Relaxed structures: amorphous B48C37H15 at 2.249 g/cm³

A learned potential made each cell by melting and quenching, and DFT then relaxed it at 0 K.

A cell of the glass, at a fixed density (B53C41H17), relaxed in r2SCAN+rVV10:
111
Lattice="9.2804 0 0 0 9.2804 0 0 0 9.2804" pbc="T T T"
H 3.813 1.968 0.199
B 2.899 3.991 0.244
C 1.31 4.024 0.256
B 1.543 7.401 0.43
B 8.212 8.415 0.361
B 5.394 3.489 0.633
B 3.972 0.075 0.653
C 0.517 2.801 0.675
C 3.948 2.875 0.774
B 6.662 6.36 0.86
B 3.532 5.488 0.976
C 7.037 7.791 1.15
B 7.598 1.27 1.156
B 5.146 5.051 1.218
C 0.268 7.94 1.186
C 1.903 4.905 1.336
C 2.436 6.461 1.287
B 2.538 0.501 1.362
B 6.695 2.659 1.417
B 1.21 1.591 1.521
B 8.392 7.041 1.533
B 8.56 3.101 1.56
C 4.985 9.254 1.75
B 1.008 9.181 1.793
B 8.027 5.468 1.908
B 6.036 1.089 2.095
B 3.614 2.632 2.335
B 5.816 3.887 2.389
B 6.341 5.5 2.425
C 7.516 0.501 2.497
C 2.468 1.583 2.542
C 8.807 4.265 2.54
B 0.98 4.905 2.608
B 7.024 8.368 2.557
B 2.456 6.911 2.808
B 2.343 9.218 2.935
B 4.708 8.299 2.981
B 1.082 0.989 3.189
C 4.559 3.331 3.345
B 5.743 2.314 3.36
B 7.585 4.757 3.411
C 3.274 8.06 3.516
C 1.446 6.028 3.604
B 7.938 1.258 3.676
B 5.598 6.339 3.68
C 6.115 7.843 3.737
H 0.645 6.625 4.047
H 1.408 3.704 4.184
C 0.044 1.174 4.318
H 9.129 8.304 4.336
H 3.797 1.28 4.533
C 6.824 2.004 4.504
H 1.975 5.586 4.457
B 4.29 4.207 4.618
C 4.668 5.701 4.742
C 7.723 5.403 4.876
B 6.946 6.734 4.946
C 9.096 9.151 5.04
B 9.12 2.468 5.08
B 3.253 7.875 5.065
C 1.093 3.31 5.152
B 6.035 8.678 5.152
C 6.53 0.845 5.408
H 1.899 2.603 5.38
C 7.664 2.835 5.611
B 6.986 4.215 5.595
B 3.543 1.072 5.668
C 4.015 6.645 5.712
B 7.679 9.058 5.715
H 0.616 8.944 5.763
B 9.006 5.455 5.903
B 5.344 4.519 5.975
C 7.021 7.728 6.061
C 3.127 8.957 6.102
C 0.89 4.329 6.216
B 4.685 8.361 6.246
B 2.569 6.214 6.287
B 3.758 3.661 6.387
B 7.038 1.828 6.596
C 2.305 4.759 6.572
C 3.805 2.14 6.774
H 1.043 1.551 6.872
H 4.881 1.973 6.935
C 9.101 6.61 6.874
H 0.445 3.79 7.073
B 1.255 6.904 7.122
B 4.493 6.153 7.151
B 8.093 7.719 7.196
C 4.688 4.603 7.412
B 2.882 8.646 7.637
B 3.042 1.296 7.818
C 5.134 8.48 7.779
C 1.396 1.224 7.867
B 3.172 4.625 7.88
H 6.115 8.923 7.918
H 7.19 6.151 7.989
B 0.779 9.058 8.048
C 6.855 1.884 8.156
C 1.738 7.86 8.243
C 8.502 8.926 8.214
C 5.122 7.001 8.269
H 5.956 1.33 8.439
C 4.002 0.002 8.463
B 5.763 4.538 8.566
C 6.337 6.035 8.673
C 8.072 1.096 8.805
B 0.272 1.803 8.83
H 0.799 4.587 8.754
C 6.703 3.239 8.862
H 7.664 3.757 9.007
H 4.449 6.973 9.139

A cell of the glass, at a fixed density (B55C42H17), relaxed in r2SCAN+rVV10:
114
Lattice="9.3755 0 0 0 9.3755 0 0 0 9.3755" pbc="T T T"
B 4.331 0.418 0.096
B 7.083 2.471 0.207
B 0.199 7.118 0.334
B 5.664 8.657 0.325
B 5.771 1.284 0.399
C 8.073 7.467 0.416
B 0.076 4.742 0.461
C 1.788 1.783 0.741
C 0.402 2.31 0.738
C 6.33 3.694 0.74
B 4.356 5.432 0.66
B 2.082 6.568 0.703
B 6.133 5.185 0.931
B 7.491 1.128 1.026
B 7.272 8.669 1.133
C 0.716 5.934 1.226
B 4.843 3.873 1.301
B 2.082 0.451 1.479
C 3.4 6.605 1.525
B 7.043 6.551 1.507
B 4.175 8.013 1.532
H 0.487 8.411 1.511
C 3.573 0.067 1.55
C 0.274 3.449 1.553
B 4.527 1.301 1.72
B 2.563 2.725 1.803
B 5.867 7.883 1.865
H 8.64 3.668 1.95
C 7.689 0.359 2.3
C 4.071 2.759 2.256
C 0.94 9.084 2.257
C 1.435 3.461 2.543
H 5.648 0.898 2.706
B 9.146 0.563 2.839
B 0.534 5.948 2.797
H 1.818 4.387 2.985
B 7.525 5.635 2.979
H 5.375 4.943 3.093
B 3.023 6.612 3.101
B 6.734 7.085 3.058
H 7.878 2.813 3.25
C 6.55 0.365 3.309
C 8.81 5.231 3.534
B 1.476 8.33 3.508
C 6.045 8.36 3.5
B 1.355 2.4 3.743
C 1.488 6.78 3.687
C 4.022 2.728 3.8
C 6.154 5.233 3.802
C 0.015 1.564 4.057
C 8.051 2.338 4.233
B 6.739 1.472 4.411
C 2.765 2.127 4.439
C 3.886 6.737 4.388
B 6.552 3.917 4.646
B 5.078 8.072 4.732
C 1.856 9.276 4.663
B 5.364 2.683 4.791
B 5.301 6.136 4.767
B 8.934 4.619 4.937
B 3.144 0.579 4.955
B 3.872 3.665 5.088
H 7.836 6.793 5.055
B 0.622 0.707 5.288
C 7.934 3.444 5.302
C 1.316 6.573 5.3
H 8.938 8.968 5.423
C 4.493 0.012 5.522
B 3.922 5.328 5.474
B 2.835 6.565 5.506
H 0.781 7.438 5.689
B 5.626 1.186 5.832
C 0.63 5.303 5.872
C 5.905 7.139 5.907
H 1.397 4.537 6.029
C 7.422 7.237 5.96
B 2.99 2.373 6.094
B 8.036 8.633 6.218
B 4.655 2.781 6.409
B 5.186 5.798 6.466
C 6.962 1.276 6.639
H 3.028 8.211 6.621
C 7.609 2.687 6.689
H 0.652 2.775 6.833
C 3.979 8.752 6.867
B 0.8 1.175 6.95
H 6.694 3.213 6.951
B 1.833 2.96 7.181
B 9.109 5.501 7.163
C 7.989 6.505 7.154
B 5.137 7.775 7.152
C 7.764 0.176 7.439
C 2.39 1.435 7.401
C 5.823 4.907 7.512
C 4.995 3.602 7.745
B 3.535 0.472 7.929
B 7.304 5.206 7.898
H 1.482 6.709 7.944
C 9.071 0.739 8.035
B 8.267 3.096 8.058
C 2.388 3.833 8.412
C 8.722 4.529 8.426
B 7.342 6.887 8.52
C 5.852 7.63 8.487
H 1.897 8.322 8.535
H 0.177 9.278 8.559
B 3.84 4.234 8.662
B 7.19 8.604 8.667
B 2.34 2.292 8.76
B 5.605 6.01 8.792
C 1.519 7.344 8.838
B 5.546 2.882 8.985
H 1.687 4.394 9.024
B 8.666 1.779 9.219

A cell of the glass, at a fixed density (B55C42H17), relaxed in r2SCAN+rVV10:
114
Lattice="9.3755 0 0 0 9.3755 0 0 0 9.3755" pbc="T T T"
B 7.195 4.974 0.032
B 3.526 2.318 0.225
B 7.223 2.626 0.227
B 8.909 2.912 0.195
C 1.708 4.315 0.433
H 7.664 0.256 0.463
B 8.786 9.175 0.885
B 6.019 1.272 0.97
C 2.337 3.101 1.012
B 0.654 5.335 1.047
C 4.35 1.138 1.053
C 6.125 7.729 1.133
B 4.807 2.656 1.26
B 6.729 9.179 1.284
C 6.906 5.445 1.429
B 8.608 7.357 1.411
B 8.384 4.746 1.612
B 8.272 3.085 1.747
H 2.641 5.849 1.679
C 7.183 6.852 1.746
C 4.872 7.314 1.825
B 0.217 2.102 2.016
B 6.677 2.494 1.978
C 5.642 4.942 2.024
C 0.037 0.521 2.109
C 4.662 5.871 2.143
B 3.68 0.253 2.173
B 1.973 2.347 2.27
C 3.894 8.116 2.337
C 5.453 3.495 2.36
C 0.269 6.914 2.445
B 6.565 0.869 2.567
C 0.153 5.484 2.569
C 3.214 5.641 2.586
B 1.3 9.241 2.72
C 2.476 0.936 2.844
H 7.093 6.952 2.837
B 8.061 0.245 2.941
B 3.05 7.158 3.223
H 5.681 0.522 3.296
B 8.661 4.035 3.258
B 2.608 4.258 3.283
C 1.218 7.732 3.258
B 0.905 3.089 3.541
B 0.898 4.746 3.703
H 6.978 5.172 3.706
C 5.095 3.17 3.809
H 5.071 2.072 3.914
B 9.176 7.613 4.228
C 8.086 8.691 4.197
B 1.982 0.843 4.338
C 7.523 4.423 4.321
H 7.103 8.207 4.321
B 3.692 3.535 4.399
B 1.9 6.883 4.49
H 4.941 5.782 4.574
C 1.006 2.105 4.757
B 6.314 3.518 4.752
C 3.343 7.19 4.911
C 1.114 5.627 4.977
H 5.368 0.162 5.073
C 9.155 6.43 5.233
C 4.156 5.967 5.316
B 8.015 5.381 5.453
B 8.213 0.142 5.553
C 2.483 0.198 5.595
B 3.203 4.721 5.603
B 9.036 1.62 5.664
B 2.409 1.86 5.669
B 3.518 8.453 5.745
C 3.543 3.029 5.982
B 7.282 1.816 6.107
C 5.585 9.367 6.134
C 6.217 2.956 6.187
H 9.256 6.97 6.184
B 0.901 2.451 6.342
H 8.432 2.509 6.349
H 4.662 6.192 6.259
H 6.416 5.967 6.443
B 1.646 5.202 6.468
C 6.891 0.423 6.559
B 4.837 2.479 6.696
B 0.062 0.326 6.774
C 7.289 5.393 6.832
C 4.657 8.661 6.838
H 1.412 7.733 6.896
B 1.637 9.247 6.943
B 2.323 2.519 7.241
B 2.865 4.165 7.182
B 6.695 4.001 7.257
B 7.928 8.974 7.296
B 1.142 3.754 7.364
B 1.702 6.623 7.46
H 8.785 0.552 7.865
H 4.549 5.491 7.905
C 4.458 1.698 8.032
B 7.907 6.214 8.009
C 3.003 1.501 8.18
C 3.922 4.693 8.319
C 7.685 7.767 8.345
C 4.763 8.415 8.329
C 2.345 0.134 8.404
B 3.166 8.172 8.727
C 6.433 3.749 8.795
C 0.506 3.867 8.791
B 4.841 3.578 8.924
C 2.284 6.815 8.883
B 5.008 0.564 9.011
B 8.988 5.245 9.003
B 6.149 7.884 8.953
H 1.494 0.263 9.08
B 2.737 5.319 9.095
B 0.571 6.771 9.197
C 8.881 7.974 9.352

A cell of the glass, at a fixed density (B55C43H17), relaxed in r2SCAN+rVV10:
115
Lattice="9.409 0 0 0 9.409 0 0 0 9.409" pbc="T T T"
C 6.866 2.156 0.221
B 0.329 2.759 0.318
C 3.079 6.593 0.325
H 1.812 8.313 0.283
C 4.057 4.03 0.397
B 1.709 1.619 0.458
B 3.83 2.509 0.559
H 8.07 6.288 0.759
B 0.126 1.11 0.928
B 5.449 4.308 0.904
B 3.103 5.142 0.868
C 8.797 7.097 0.934
C 2.046 7.463 0.932
B 0.803 6.518 1.094
H 5.355 7.249 1.187
H 3.264 0.651 1.442
C 6.653 3.06 1.397
B 6.762 4.79 1.443
C 2.93 1.717 1.452
C 0.181 3.82 1.47
C 1.088 5.03 1.605
B 8.12 3.976 1.937
C 5.278 7.462 2.262
B 2.566 8.155 2.277
B 9.096 1.449 2.492
C 5.976 2.476 2.534
C 2.149 4.988 2.537
B 8.778 7.406 2.475
B 4.226 8.586 2.592
B 5.586 4.905 2.737
C 9.177 2.935 2.774
B 2.606 2.138 2.885
C 4.712 6.18 2.934
B 6.669 7.765 2.889
B 5.932 0.979 2.975
B 7.35 5.187 3.007
B 3.066 6.203 3.02
B 8.534 0.087 3.115
C 7.03 9.334 3.188
C 5.245 3.456 3.261
C 7.681 6.678 3.338
C 0.194 8.37 3.392
C 1.634 8.771 3.428
C 4.622 0.393 3.542
B 2.267 3.706 3.458
B 1.049 2.371 3.639
B 3.859 3.069 3.833
B 8.331 3.93 3.824
B 2.722 7.739 3.886
B 1.902 0.839 3.969
B 3.546 1.379 4.029
B 6.552 4.166 4.239
H 7.458 3.135 4.405
B 4.509 6.47 4.437
H 9.329 8.217 4.462
B 6.587 8.785 4.583
B 8.395 6.887 4.71
C 0.016 4.516 4.824
C 5.011 9.053 4.868
B 1.207 3.45 4.969
B 2.937 3.973 5.028
C 3.975 7.876 4.995
C 0.145 5.846 5.139
B 1.035 1.622 5.363
B 3.87 2.455 5.393
C 2.944 5.493 5.372
C 7.46 8.004 5.537
B 2.714 1.173 5.585
B 1.564 6.235 5.636
H 6.127 2.111 5.693
C 6.257 4.702 5.721
C 5.524 6.027 5.724
C 4.704 0.566 6.025
B 4.082 6.253 5.996
C 5.188 1.94 6.224
B 2.346 2.792 6.176
H 5.594 3.975 6.178
B 3.079 8.18 6.22
B 6.613 6.966 6.257
B 0.071 0.532 6.402
B 8.481 8.528 6.48
C 1.791 7.423 6.587
C 3.544 0.147 6.757
B 7.404 4.938 6.836
B 0.673 8.363 6.97
H 0.419 2.779 7.198
H 2.258 4.529 7.495
C 7.354 6.448 7.468
H 2.071 6.928 7.535
C 5.219 2.524 7.637
C 2.501 3.464 7.637
H 6.237 9.042 7.716
B 8.744 1.042 7.786
H 0.008 6.633 7.802
C 8.585 7.35 7.758
C 7.808 3.881 7.87
B 0.804 0.214 8.002
B 8.984 2.827 8.074
C 3.42 0.564 8.233
B 6.606 2.949 8.269
B 3.938 3.335 8.306
B 1.387 2.766 8.402
H 6.823 6.201 8.401
H 4.769 6.426 8.514
C 2.023 0.851 8.611
B 4.277 8.621 8.639
C 4.342 1.707 8.685
C 5.787 9.082 8.727
H 7.95 4.468 8.794
C 3.993 7.11 8.866
C 8.96 0.193 9.117
B 5.759 1.177 9.167
B 8.711 8.092 9.15
B 8.315 1.713 9.303
H 6.428 8.426 9.321

A cell of the glass, at a fixed density (B55C42H17), relaxed in r2SCAN+rVV10:
114
Lattice="9.3755 0 0 0 9.3755 0 0 0 9.3755" pbc="T T T"
C 0.323 2.845 0.021
B 7.409 5.002 0.157
C 8.295 2.553 0.392
C 2.358 4.915 0.357
B 6.588 0.087 0.543
C 1.567 0.573 0.529
C 3.542 2.505 0.516
C 7.296 3.487 0.482
B 3.857 5.514 0.56
B 7.225 7.832 0.636
B 8.6 6.584 0.656
H 3.682 8.051 0.719
C 9.013 8.144 0.696
C 6.04 2.869 0.87
H 1.764 5.679 0.884
C 7.781 1.278 0.99
B 2.515 3.479 1.063
B 1.059 2.136 1.191
B 8.094 9.225 1.228
C 7.107 6.319 1.265
C 6.345 1.46 1.376
H 5.671 3.412 1.753
H 9.225 4.465 1.844
C 4.334 5.875 1.949
B 2.013 0.122 1.973
B 0.179 7.504 2.017
B 3.641 2.409 2.172
H 4.467 8.794 2.203
B 5.835 6.299 2.279
C 8.421 6.335 2.367
B 1.913 2.661 2.543
H 7.632 4.408 2.58
C 2.785 1.23 2.733
H 8.818 2.583 2.725
C 8.624 4.864 2.661
C 1.406 8.197 2.739
B 6.042 0.845 2.824
B 4.951 4.772 2.971
C 4.574 3.278 3.116
C 4.874 9.226 3.126
B 3.41 5.934 3.22
B 0.406 2.424 3.421
C 6.228 7.173 3.528
B 7.733 7.341 3.532
B 3.806 0.844 3.739
B 2.237 7.156 3.688
B 1.423 3.736 3.846
B 0.501 9.026 3.811
C 6.996 1.207 4.015
H 7.276 2.264 3.968
B 9.156 4.291 4
B 1.755 5.352 3.969
B 6.033 5.628 4.074
C 5.195 8.117 4.103
C 0.313 1.108 4.298
B 3.929 7.2 4.327
B 8.248 0.413 4.41
C 4.851 2.856 4.382
C 4.396 5.582 4.493
C 8.583 8.282 4.454
H 6.354 1.08 4.892
C 4.258 1.693 4.923
H 2.88 0.089 5.017
H 5.502 3.445 5.033
C 1.319 6.525 5.007
H 5.529 8.547 5.06
C 7.013 5.201 5.224
C 8.244 4.56 5.26
B 0.086 7.42 5.395
B 2.662 7.42 5.442
B 2.188 3.821 5.467
B 3.569 4.765 5.685
B 0.554 1.488 5.813
B 4.159 6.445 5.819
C 2.664 8.838 5.902
B 1.862 5.512 6.157
C 4.297 1.503 6.258
C 1.407 2.703 6.314
B 6.624 5.758 6.64
B 1.629 0.077 6.721
H 6.723 0.538 6.742
C 8.663 4.228 6.656
H 8.312 3.197 6.865
B 0.916 4.116 6.87
C 9.306 7.573 6.92
B 3.416 0.47 7.013
B 5.355 2.241 7.105
B 3.348 5.728 7.068
B 3.638 4.033 7.22
B 2.003 1.647 7.34
B 5.049 6.436 7.286
B 0.313 0.824 7.35
C 6.443 1.262 7.519
B 8.543 6.499 7.557
C 0.574 8.603 7.639
C 5.005 3.552 7.81
B 7.736 5.077 7.754
H 6.982 8.245 7.884
H 7.366 1.626 7.968
B 2.28 4.767 8.027
B 5.854 4.909 8.023
B 5.519 0.354 8.448
C 3.988 0.139 8.516
C 5.074 7.344 8.617
H 2.939 7.593 8.571
B 1.017 1.601 8.712
C 6.317 8.234 8.754
B 0.775 4.282 8.851
B 8.986 5.503 8.865
C 4.968 5.898 8.882
C 3.819 8.094 9.003
B 0.595 8.921 9.131
B 2.947 1.217 9.154
B 4.824 2.99 9.259
